Relaxed structures: Pm-3m MgAu(110) on Fd-3m Ge(110)

3 cells of MgAu(110) on 2 of Ge(110), with [1-11] along [001]; the film is strained by +0.4% and +0.4% in the plane and −0.1% along its normal. The learned potential PET-MAD placed the film on the substrate, for up to three pairs of terminations. DFT then relaxed up to 6 Å on each side of the interface, with the rest of the substrate held and the rest of the film rigid, and the same atoms of each slab alone.

The interface (15 Au, 44 Ge, 4 H and 15 Mg atoms), relaxed in r2SCAN+rVV10:
78
Lattice="0 5.658 0 -8.0016 0 0 0 0 46.08" pbc="T T F"
H -7.991 1.942 6.678
H -3.99 1.942 6.678
H -6 5.136 6.674
H -1.999 5.136 6.674
Ge -7.998 2.852 7.92
Ge -3.997 2.852 7.92
Ge -5.997 4.229 7.92
Ge -1.997 4.229 7.92
Ge -5.998 0.001 9.892
Ge -1.997 0.001 9.892
Ge -7.998 1.418 9.891
Ge -3.997 1.418 9.891
Ge -8 2.829 11.894
Ge -3.999 2.829 11.894
Ge -5.999 4.246 11.893
Ge -1.998 4.246 11.893
Ge -6.001 0 13.894
Ge -2 0 13.894
Ge -4.001 1.415 13.894
Ge 0 1.415 13.894
Ge -4.001 2.829 15.895
Ge 0 2.829 15.895
Ge -6.001 4.244 15.895
Ge -2 4.244 15.895
Ge -6.001 0 17.895
Ge -2 0 17.895
Ge -4.001 1.415 17.895
Ge 0 1.415 17.895
Ge -4.001 2.829 19.896
Ge 0 2.829 19.896
Ge -6.001 4.244 19.896
Ge -2 4.244 19.896
Ge -6.001 0 21.896
Ge -2 0 21.896
Ge -4.001 1.415 21.896
Ge 0 1.415 21.896
Ge -3.997 2.825 23.905
Ge -0.007 2.834 23.892
Ge -5.997 4.233 23.889
Ge -2.007 4.247 23.906
Ge -6.003 0.004 25.87
Ge -4.003 1.412 25.911
Ge 0 1.398 25.874
Ge -2.005 5.652 25.915
Ge -7.974 2.752 27.914
Ge -6.035 4.314 27.915
Ge -4.035 2.768 27.962
Ge -1.976 4.285 27.963
Mg -7.012 0.673 29.837
Mg -1.72 2.43 30.127
Mg -4.302 4.59 30.135
Au -4.401 1.703 30.29
Au -1.62 5.32 30.299
Au -7.012 3.492 30.43
Au -0.341 1.495 32.33
Au -5.695 5.502 32.326
Au -3.011 3.506 32.435
Mg -3.018 0.675 32.527
Mg -5.673 2.603 32.576
Mg -0.35 4.393 32.575
Mg -7.015 0.669 34.812
Au -4.348 1.612 34.812
Mg -1.681 2.555 34.812
Au -7.015 3.498 34.812
Mg -4.348 4.441 34.812
Au -1.681 5.384 34.812
Mg -3.017 0.667 37.097
Au -0.352 1.611 37.099
Mg -5.684 2.553 37.097
Au -3.019 3.497 37.099
Mg -0.349 4.439 37.097
Au -5.686 5.383 37.099
Au -4.352 1.604 39.288
Au -7.019 3.49 39.288
Au -1.685 5.376 39.288
Mg -7.02 0.664 39.442
Mg -1.685 2.55 39.442
Mg -4.353 4.436 39.442

The strained slab of Pm-3m MgAu(110) alone (15 Au and 15 Mg atoms), relaxed in r2SCAN+rVV10:
30
Lattice="0 5.658 0 -8.0016 0 0 0 0 22.4" pbc="T T F"
Mg -7.007 0.671 6.524
Mg -1.672 2.557 6.524
Mg -4.34 4.443 6.524
Au -4.339 1.613 6.704
Au -7.007 3.499 6.704
Au -1.672 5.385 6.704
Mg -3.005 0.672 8.909
Au -0.338 1.615 8.891
Mg -5.672 2.558 8.909
Au -3.005 3.501 8.891
Mg -0.338 4.444 8.909
Au -5.672 5.387 8.891
Mg -7.005 0.672 11.201
Au -4.338 1.615 11.201
Mg -1.671 2.558 11.201
Au -7.005 3.501 11.201
Mg -4.338 4.444 11.201
Au -1.671 5.387 11.201
Mg -3.006 0.671 13.486
Au -0.342 1.614 13.488
Mg -5.674 2.557 13.486
Au -3.009 3.5 13.488
Mg -0.339 4.443 13.486
Au -5.676 5.386 13.488
Au -4.342 1.608 15.676
Au -7.009 3.494 15.676
Au -1.675 5.38 15.676
Mg -7.01 0.667 15.831
Mg -1.675 2.554 15.831
Mg -4.343 4.439 15.831
